Relaxed structures: Al0.6875Ga0.3125Sb/Al0.25Ga0.75Sb on Al0.5625Ga0.4375Sb(001)

Each layer is strained to the substrate's lattice, and an alloy is one quasirandom cell.

Bulk Al0.25Ga0.75Sb, strained in its (001) plane (4 Al, 12 Ga and 16 Sb atoms), relaxed in r2SCAN+rVV10:
32
Lattice="8.6833 0 0 0 8.6833 0 0 0 12.2174" pbc="T T T"
Ga 4.349 4.344 0.759
Ga 8.676 4.344 0.759
Ga 4.35 8.681 0.76
Al 8.677 8.682 0.76
Sb 2.18 0 2.283
Sb 2.171 4.342 2.275
Sb 6.512 4.343 2.295
Sb 6.504 8.681 2.303
Al 2.174 2.173 3.82
Ga 6.509 2.173 3.824
Al 2.174 6.511 3.819
Ga 6.509 6.51 3.824
Sb 4.351 2.173 5.357
Sb 8.674 2.171 5.354
Sb 4.353 6.51 5.354
Sb 8.672 6.512 5.351
Ga 4.35 4.345 6.877
Ga 8.675 4.345 6.877
Ga 4.349 8.68 6.877
Ga 8.675 8.68 6.877
Sb 6.512 -0.001 8.406
Sb 6.51 4.342 8.403
Sb 2.173 4.351 8.388
Sb 2.171 8.674 8.391
Al 2.172 2.174 9.922
Ga 6.51 2.174 9.923
Ga 2.173 6.51 9.921
Ga 6.51 6.509 9.922
Sb 8.672 2.18 11.45
Sb 4.344 6.512 11.449
Sb 8.681 6.504 11.441
Sb 4.353 2.171 11.457

A superlattice of the two layers (25 Al, 23 Ga and 48 Sb atoms), relaxed in r2SCAN:
96
Lattice="8.6833 0 0 0 8.6833 0 0 0 36.8038" pbc="T T T"
Ga 4.346 0 0.772
Al 8.678 0 0.776
Al 4.348 4.341 0.782
Al 8.678 4.341 0.774
Sb 2.181 0.001 2.311
Sb 6.502 0.001 2.318
Sb 2.17 4.341 2.315
Sb 6.514 4.341 2.323
Al 2.176 2.172 3.859
Al 6.508 2.172 3.863
Al 2.176 6.511 3.858
Al 6.507 6.512 3.859
Sb 0.001 2.168 5.399
Sb 4.341 2.178 5.412
Sb 4.344 6.505 5.407
Sb 8.682 6.515 5.394
Al 0 4.345 6.938
Ga 4.343 4.344 6.948
Al -0.001 8.68 6.942
Al 4.342 8.68 6.945
Sb 6.513 0 8.484
Sb 2.179 4.349 8.476
Sb 6.505 4.342 8.482
Sb 2.17 8.676 8.478
Al 2.174 2.169 10.01
Ga 6.506 2.17 10.01
Ga 2.176 6.513 10.009
Ga 6.507 6.514 10.009
Sb 4.348 2.164 11.548
Sb 8.675 2.174 11.538
Sb 0 6.511 11.531
Sb 4.342 6.518 11.541
Al 4.345 4.342 13.08
Al 8.681 4.344 13.077
Ga 4.344 8.681 13.075
Al 8.68 8.682 13.074
Sb 2.178 0 14.614
Sb 2.172 4.342 14.62
Sb 6.512 4.345 14.622
Sb 6.505 8.681 14.616
Al 2.176 2.171 16.163
Al 6.508 2.171 16.16
Al 2.175 6.512 16.163
Al 6.508 6.512 16.163
Sb 4.345 2.171 17.711
Sb 8.681 2.175 17.698
Sb 4.344 6.512 17.712
Sb 8.681 6.509 17.7
Ga 4.348 0 19.24
Al 8.681 0.001 19.237
Ga 4.347 4.342 19.238
Ga 8.678 4.342 19.233
Sb 2.179 0 20.763
Sb 6.506 0.001 20.779
Sb 2.17 4.341 20.754
Sb 6.513 4.341 20.77
Al 2.173 2.172 22.296
Ga 6.509 2.173 22.303
Al 2.173 6.511 22.294
Ga 6.509 6.51 22.299
Sb 4.348 2.173 23.833
Sb 8.676 2.171 23.83
Sb 4.351 6.51 23.828
Sb 8.673 6.512 23.825
Ga 4.349 4.344 25.353
Ga 8.676 4.344 25.352
Ga 4.349 8.68 25.353
Ga 8.676 8.68 25.353
Sb 6.512 0 26.883
Sb 2.173 4.349 26.865
Sb 6.51 4.341 26.879
Sb 2.171 8.675 26.869
Al 2.171 2.174 28.399
Ga 6.51 2.174 28.4
Ga 2.173 6.508 28.396
Ga 6.511 6.508 28.399
Sb 4.351 2.171 29.932
Sb 8.672 2.179 29.926
Sb 4.344 6.512 29.924
Sb 8.681 6.504 29.918
Ga 4.348 4.344 31.451
Ga 8.677 4.344 31.452
Ga 4.349 8.681 31.451
Al 8.678 8.682 31.45
Sb 2.178 0 32.97
Sb 2.173 4.342 32.967
Sb 6.51 4.344 32.985
Sb 6.505 8.68 32.989
Al 2.175 2.169 34.504
Ga 6.507 2.17 34.509
Al 2.175 6.514 34.505
Ga 6.507 6.513 34.512
Sb 4.348 2.167 36.046
Sb 8.676 2.17 36.037
Sb 4.348 6.516 36.048
Sb 8.677 6.513 36.038
